CaYAsS (P4/mmm)

The formula and the starting structure were drawn at random, so another structure may well be more stable.

PBEsol: plane-wave DFT (GPAW), gave the structure
SevenNet-l3i5: machine-learned potential, relaxed for itself

Computing times, on virtual CPUs of a shared server
Method | k-points | One run
PBEsol (GPAW) | 10×10×7 | 1.7 min on 2 CPUs
SevenNet-l3i5 | n/a | under 1 s on 1 CPU
One run is the wall time to compute the 4-atom cell from scratch, at fixed geometry with those k-points, plus any analysis of its bands, orbitals and charges, which differs between methods.

The density of states is a broadened average over interpolated bands, and can be 20% or more from the value at the Fermi level itself. The formation energy's elemental references include the S8 molecule.

Property | PBEsol | SevenNet-l3i5
Formation energy (eV/atom) | −1.852 | −1.806
Volume per atom (Å³) | 23.14 | 24.07
Bulk modulus (GPa) | 72 | 62
Density of states at E_F (states/eV per atom) | 0.04 | n/a
Shear modulus (GPa) | 49 | 37
Highest phonon at Γ (cm⁻¹) | 255 | 223

It has no band gap in PBEsol, and the states at the Fermi level are mainly As p and Y d.

At 0 K, PBEsol finds no imaginary vibration at the zone centre.

data_CaYAsS
_symmetry_space_group_name_H-M 'P4/mmm'
_symmetry_Int_Tables_number 123
_cell_length_a 4.028
_cell_length_b 4.028
_cell_length_c 5.706
_cell_angle_alpha 90
_cell_angle_beta 90
_cell_angle_gamma 90
loop_
_atom_site_label
_atom_site_fract_x
_atom_site_fract_y
_atom_site_fract_z
S1 0 0 0.5
Ca1 0.5 0.5 0.5
As1 0.5 0.5 0
Y1 0 0 0